Relaxed surfaces of NbPd3 (I4/mmm)

Miller indices refer to the conventional cell with roughly a = 3.9 Å, c = 8.0 Å. A slab's termination, or an adsorbate's site, needn't be the most stable one. Unless it was free, the lattice is the bulk crystal's, which may come from another functional.

A (112) slab (4 Nb and 12 Pd atoms), relaxed in RPBE:
16
Lattice="4.9381 0 0 0 5.597 0 0 0 21.6972" pbc="T T F"
Pd 4.935 2.799 7.316
Pd 2.522 1.411 7.388
Pd 2.522 4.186 7.388
Nb 0.01 0 7.603
Nb 3.383 2.799 9.556
Pd 3.34 0 9.695
Pd 0.884 1.402 9.712
Pd 0.884 4.195 9.712
Pd 4.235 1.397 11.985
Pd 1.778 2.799 12.002
Pd 4.235 4.2 11.985
Nb 1.736 0 12.141
Nb 0.17 2.799 14.094
Pd 2.597 1.387 14.309
Pd 2.597 4.21 14.309
Pd 0.184 0 14.381

A (112) slab with C added as an adsorbate (1 C, 8 Nb and 24 Pd atoms), relaxed in RPBE with the first 16 atoms held:
33
Lattice="4.9381 5.597 0 -4.9381 5.597 0 0 0 21.6972" pbc="T T F"
Pd -0.004 2.799 6.066
Pd -2.416 4.186 6.138
Pd 2.522 4.186 6.138
Pd -2.416 7.008 6.138
Pd 2.522 7.008 6.138
Pd -0.004 8.396 6.066
Nb -4.928 5.597 6.353
Nb 0.01 5.597 6.353
Nb -1.555 2.799 8.306
Nb -1.555 8.396 8.306
Pd -1.598 5.597 8.445
Pd 3.34 5.597 8.445
Pd 0.884 1.402 8.462
Pd 0.884 4.195 8.462
Pd 0.884 6.999 8.462
Pd 0.884 9.792 8.462
Pd 1.815 2.797 10.723
Pd -0.72 4.185 10.71
Pd -0.71 6.995 10.719
Pd -0.693 9.794 10.733
Pd -0.711 1.398 10.755
Pd 1.785 8.371 10.761
Nb -3.189 5.586 10.877
Nb 1.728 5.57 10.865
Nb 0.229 2.923 12.94
Nb 0.161 8.384 12.855
Pd -2.323 4.208 13.021
Pd 2.599 4.204 13.065
Pd 0.159 5.624 13.108
Pd -2.288 7.005 13.056
Pd 2.531 6.989 13.112
Pd -4.719 5.484 13.192
C -0.634 1.478 13.974

A (112) slab with C added as an adsorbate (1 C, 8 Nb and 24 Pd atoms), relaxed in RPBE with the first 16 atoms held:
33
Lattice="4.9381 5.597 0 -4.9381 5.597 0 0 0 21.6972" pbc="T T F"
Pd -0.004 2.799 6.066
Pd -2.416 4.186 6.138
Pd 2.522 4.186 6.138
Pd -2.416 7.008 6.138
Pd 2.522 7.008 6.138
Pd -0.004 8.396 6.066
Nb -4.928 5.597 6.353
Nb 0.01 5.597 6.353
Nb -1.555 2.799 8.306
Nb -1.555 8.396 8.306
Pd -1.598 5.597 8.445
Pd 3.34 5.597 8.445
Pd 0.884 1.402 8.462
Pd 0.884 4.195 8.462
Pd 0.884 6.999 8.462
Pd 0.884 9.792 8.462
Pd -0.713 1.408 10.735
Pd -0.748 4.205 10.677
Pd -0.727 6.993 10.745
Pd -0.705 9.798 10.746
Pd 1.783 2.793 10.753
Nb -3.215 5.582 10.849
Pd 1.778 8.382 10.759
Nb 1.74 5.585 10.887
Nb 0.164 8.387 12.868
Nb 0.153 2.889 12.973
Pd -2.326 4.178 13.042
Pd 2.565 4.188 13.069
Pd 0.172 5.617 13.106
Pd -2.255 6.951 13.138
Pd 2.563 6.984 13.07
Pd -4.827 5.475 13.175
C 0.935 1.452 14.067

A (112) slab with O added as an adsorbate (8 Nb, 1 O and 24 Pd atoms), relaxed in RPBE with the first 16 atoms held:
33
Lattice="4.9381 5.597 0 -4.9381 5.597 0 0 0 21.6972" pbc="T T F"
Pd -0.004 2.799 6.066
Pd -2.416 4.186 6.138
Pd 2.522 4.186 6.138
Pd -2.416 7.008 6.138
Pd 2.522 7.008 6.138
Pd -0.004 8.396 6.066
Nb -4.928 5.597 6.353
Nb 0.01 5.597 6.353
Nb -1.555 2.799 8.306
Nb -1.555 8.396 8.306
Pd -1.598 5.597 8.445
Pd 3.34 5.597 8.445
Pd 0.884 1.402 8.462
Pd 0.884 4.195 8.462
Pd 0.884 6.999 8.462
Pd 0.884 9.792 8.462
Pd -0.708 1.406 10.742
Pd 1.818 2.799 10.696
Pd -0.708 4.191 10.742
Pd -0.704 6.993 10.723
Pd 1.786 8.396 10.729
Pd -0.704 9.798 10.723
Nb -3.207 5.617 10.884
Nb 1.731 5.577 10.884
Nb 0.177 8.396 12.815
Pd -2.357 4.22 13.014
Pd 2.581 6.974 13.014
Pd 2.601 4.207 13.052
Pd -4.756 5.543 13.103
Pd 0.183 5.651 13.103
Pd -2.337 6.987 13.052
Nb 0.18 2.799 13.178
O -0.372 2.799 14.818
